Relaxed point defects in Tc2FeSi (Fm-3m)

Each is one defect in a periodic cell, named by the atoms that it adds and removes. Nearby atoms may have rearranged, and its site needn't be the most stable one. Unless it was free, the lattice is the bulk crystal's, which may come from another functional.

One Tc vacancy (Fe14Si14Tc27), relaxed in r2SCAN:
55
Lattice="-0.0192 2.9354 -8.8446 -2.9354 -8.8446 -0.0192 -8.8446 0.0192 2.9354" pbc="T T T"
Tc -4.489 -4.45 -7.379
Tc -4.426 -1.489 -7.38
Tc -1.498 -1.461 -7.364
Tc -4.472 1.469 -7.358
Tc -1.491 1.47 -7.376
Si -2.909 -5.864 -5.955
Fe -2.888 -3.047 -5.98
Si -8.898 -5.867 -5.872
Fe -5.914 -5.915 -5.909
Si -5.914 -2.95 -5.908
Si -8.865 -0.005 -5.914
Fe -5.912 -0.027 -5.901
Si -2.974 0.004 -5.893
Fe -11.728 -5.823 -5.836
Fe -8.948 -3.039 -5.825
Tc -4.401 -1.514 -4.454
Tc -7.351 -4.435 -4.43
Tc -4.42 -4.423 -4.437
Tc -7.396 -1.496 -4.435
Tc -1.5 -1.497 -4.425
Tc -7.394 1.421 -4.414
Tc -4.452 1.471 -4.409
Tc -1.476 1.478 -4.433
Si -5.886 -5.907 -2.955
Fe -2.96 -5.909 -2.95
Fe -8.937 -5.819 -3.041
Si -8.901 -2.989 -2.997
Fe -5.894 -2.958 -2.963
Si -5.9 -0.036 -2.965
Fe -2.956 -0.002 -2.953
Si -2.945 -2.946 -2.919
Fe -8.864 -0.004 -2.949
Tc -10.313 -7.362 -1.509
Tc -4.419 -7.39 -1.477
Tc -7.404 -7.346 -1.528
Tc -7.379 -4.419 -1.503
Tc -4.421 -4.441 -1.456
Tc -7.396 -1.498 -1.488
Tc -4.433 -1.478 -1.476
Tc -10.34 -4.42 -1.44
Tc -1.456 -1.446 -1.441
Si -8.84 -5.891 -0.014
Fe -5.917 -5.898 -0.016
Si -2.913 -5.946 0.035
Si -5.921 -2.966 0.012
Fe -8.853 -2.939 0.008
Fe -2.947 -2.939 0.004
Si -8.861 0 -0.023
Fe -5.913 0.008 -0.015
Si -2.99 0.01 -0.009
Tc -10.325 -7.369 1.423
Tc -7.386 -7.365 1.467
Tc -10.319 -4.422 1.477
Tc -7.394 -4.439 1.484
Tc -7.373 -1.452 1.47

One Fe vacancy (Fe13Si14Tc28, net moment 2.3 μB), relaxed in r2SCAN:
55
Lattice="-0.0192 2.9354 -8.8446 -2.9354 -8.8446 -0.0192 -8.8446 0.0192 2.9354" pbc="T T T"
Tc -4.445 -4.442 -7.378
Tc -4.442 -1.486 -7.375
Tc -1.5 -1.501 -7.36
Tc -4.455 1.45 -7.365
Tc -1.508 1.447 -7.357
Si -8.885 -5.905 -5.911
Fe -5.903 -5.91 -5.916
Si -2.964 -5.916 -5.925
Fe -8.875 -2.966 -5.905
Si -5.899 -2.97 -5.914
Fe -2.968 -2.978 -5.907
Si -8.871 0.015 -5.9
Fe -5.932 -0.003 -5.896
Si -2.962 -0.008 -5.902
Tc -10.337 -4.425 -4.437
Tc -7.386 -4.426 -4.432
Tc -4.444 -4.436 -4.427
Tc -7.391 -1.483 -4.421
Tc -4.446 -1.492 -4.418
Tc -1.49 -1.488 -4.425
Tc -7.396 1.467 -4.42
Tc -4.44 1.465 -4.422
Tc -1.505 1.455 -4.409
Fe -8.866 -5.901 -2.973
Si -8.873 -2.97 -2.965
Fe -5.912 -2.958 -2.953
Fe -8.864 0.006 -2.961
Si -5.924 0.004 -2.965
Si -5.899 -5.919 -2.94
Fe -2.96 -5.921 -2.944
Si -2.95 -2.945 -2.94
Fe -2.958 -0.014 -2.932
Tc -10.319 -7.37 -1.496
Tc -7.384 -7.38 -1.483
Tc -4.427 -7.383 -1.486
Tc -10.334 -4.427 -1.481
Tc -7.378 -4.423 -1.487
Tc -4.433 -4.432 -1.485
Tc -7.38 -1.478 -1.478
Tc -4.438 -1.49 -1.474
Tc -1.487 -1.49 -1.468
Si -8.861 -5.907 -0.003
Fe -5.891 -5.912 -0.009
Si -2.953 -5.93 -0.005
Fe -8.856 -2.937 0.001
Si -5.925 -2.945 0.009
Fe -2.948 -2.949 0
Si -8.86 0.001 0.02
Fe -5.921 -0.005 0.011
Si -2.939 -0.01 0.006
Tc -10.316 -7.361 1.451
Tc -7.369 -7.365 1.459
Tc -10.324 -4.414 1.455
Tc -7.381 -4.429 1.47
Tc -7.379 -1.473 1.473

One Si vacancy (Fe14Si13Tc28, net moment 0.1 μB), relaxed in r2SCAN:
55
Lattice="-0.0192 2.9354 -8.8446 -2.9354 -8.8446 -0.0192 -8.8446 0.0192 2.9354" pbc="T T T"
Tc -4.435 -4.417 -7.377
Tc -4.431 -1.475 -7.376
Tc -1.518 -1.466 -7.4
Tc -4.453 1.457 -7.366
Tc -1.457 1.457 -7.388
Si -8.842 -5.898 -5.949
Fe -5.87 -5.921 -5.935
Si -2.948 -5.889 -5.915
Fe -2.937 -2.954 -5.916
Fe -8.779 -2.864 -5.859
Si -5.925 -2.902 -5.879
Si -8.812 -0.03 -5.894
Si -2.963 0.021 -5.912
Fe -5.978 -0.068 -5.84
Tc -7.354 -4.453 -4.462
Tc -10.329 -4.414 -4.503
Tc -4.418 -4.404 -4.441
Tc -4.385 -1.471 -4.437
Tc -1.479 -1.425 -4.424
Tc -7.381 1.525 -4.438
Tc -4.442 1.478 -4.434
Tc -1.447 1.455 -4.448
Fe -8.837 -5.872 -2.974
Si -5.875 -5.916 -2.989
Fe -2.955 -5.909 -2.954
Tc -8.817 -2.907 -3.002
Fe -5.959 -2.869 -3.045
Si -2.935 -2.949 -2.961
Fe -8.773 -0.049 -3.04
Si -5.94 -0.015 -3.006
Fe -2.96 0.023 -2.948
Tc -10.312 -7.353 -1.524
Tc -7.376 -7.369 -1.511
Tc -4.418 -7.372 -1.491
Tc -10.307 -4.397 -1.512
Tc -7.315 -4.42 -1.494
Tc -4.435 -4.396 -1.527
Tc -4.434 -1.456 -1.517
Tc -1.463 -1.486 -1.475
Tc -7.357 -1.444 -1.456
Si -8.839 -5.883 -0.039
Fe -5.867 -5.896 -0.014
Si -2.962 -5.875 -0.034
Fe -8.845 -2.928 -0.036
Si -5.87 -2.932 -0.011
Fe -2.967 -2.928 -0.04
Si -8.83 0.035 0.007
Fe -5.883 0.04 0.012
Si -2.964 -0.008 0.009
Fe -0.006 -0.005 -0.023
Tc -10.294 -4.403 1.444
Tc -7.361 -4.407 1.411
Tc -10.286 -7.317 1.462
Tc -7.347 -7.328 1.46
Tc -7.365 -1.468 1.458
